Relaxed point defects in Zr2TiC2 (C2/m)

Each is one defect in a periodic cell, named by the atoms that it adds and removes. Nearby atoms may have rearranged, and its site needn't be the most stable one. Unless it was free, the lattice is the bulk crystal's, which may come from another functional.

One interstitial C atom (C33Ti16Zr32), relaxed in r2SCAN with the lattice free:
81
Lattice="-10.394 0 -0.0215 -18.333 -9.3967 -6.0111 18.333 -9.3968 6.0111" pbc="T T T"
Zr -21.977 -9.401 -5.549
C -16.738 -9.401 -5.419
Zr -18.76 -9.401 -4.489
C -18.938 -11.747 -4.433
C -13.729 -9.401 -4.443
C -18.938 -7.055 -4.433
Ti -20.905 -11.757 -3.613
Ti -15.691 -9.401 -3.613
Ti -20.905 -7.044 -3.613
Ti -13.011 -14.111 -2.458
Ti -12.999 -9.401 -2.481
Ti -13.011 -4.691 -2.458
Ti -7.829 -11.775 -2.436
Ti -7.829 -7.027 -2.436
C -14.995 -9.401 -1.684
C -14.974 -14.104 -1.631
C -9.787 -11.752 -1.609
C -9.787 -7.049 -1.609
C -14.974 -4.698 -1.631
Zr -9.942 -14.106 -1.525
Zr -4.752 -11.76 -1.544
Zr -9.937 -9.401 -1.516
Zr -4.752 -7.042 -1.544
Zr -9.942 -4.696 -1.525
C -6.745 -16.452 -0.576
C -11.951 -14.101 -0.584
Zr -11.934 -11.758 -0.561
C -6.761 -11.753 -0.586
C -11.954 -9.401 -0.627
Zr -6.742 -9.401 -0.569
Zr -11.934 -7.044 -0.561
C -6.761 -7.049 -0.586
C -11.951 -4.701 -0.584
C -6.745 -2.35 -0.576
Zr -11.92 -16.448 -0.525
Zr -6.727 -14.107 -0.548
Zr -6.727 -4.695 -0.548
Zr -11.92 -2.354 -0.525
Zr -3.668 -9.401 0.442
C -3.621 -16.447 0.524
Zr 1.548 -16.435 0.53
Zr -3.658 -14.09 0.492
C 1.554 -14.09 0.547
C -3.647 -11.75 0.496
Zr 1.527 -11.735 0.515
C 1.561 -9.401 0.542
C -3.647 -7.051 0.496
Zr 1.527 -7.066 0.515
Zr -3.658 -4.712 0.492
C 1.554 -4.712 0.547
C -3.621 -2.354 0.524
Zr 1.548 -2.367 0.53
Zr -5.657 -11.755 1.446
Zr -5.657 -7.046 1.446
Zr -5.629 -16.442 1.468
Zr -0.459 -14.091 1.494
Zr -0.535 -9.401 1.489
C 4.575 -9.401 1.543
Zr -0.459 -4.71 1.494
Zr -5.629 -2.36 1.468
C 4.598 -14.089 1.576
C -0.634 -11.749 1.586
C -0.634 -7.053 1.586
C 4.598 -4.712 1.576
Ti 2.628 -14.085 2.403
Ti -2.593 -11.537 2.403
Ti 2.672 -9.401 2.397
Ti -2.593 -7.264 2.403
Ti 2.628 -4.717 2.403
C -2.707 -9.401 2.463
Ti 5.467 -9.401 3.484
Ti 10.506 -11.747 3.589
Ti 10.506 -7.055 3.589
C 8.57 -11.764 4.415
C 3.387 -9.401 4.366
C 8.57 -7.038 4.415
Zr 13.604 -11.745 4.483
Zr 8.435 -9.401 4.55
Zr 13.604 -7.057 4.483
C 6.398 -9.401 5.45
Zr 11.618 -9.401 5.469
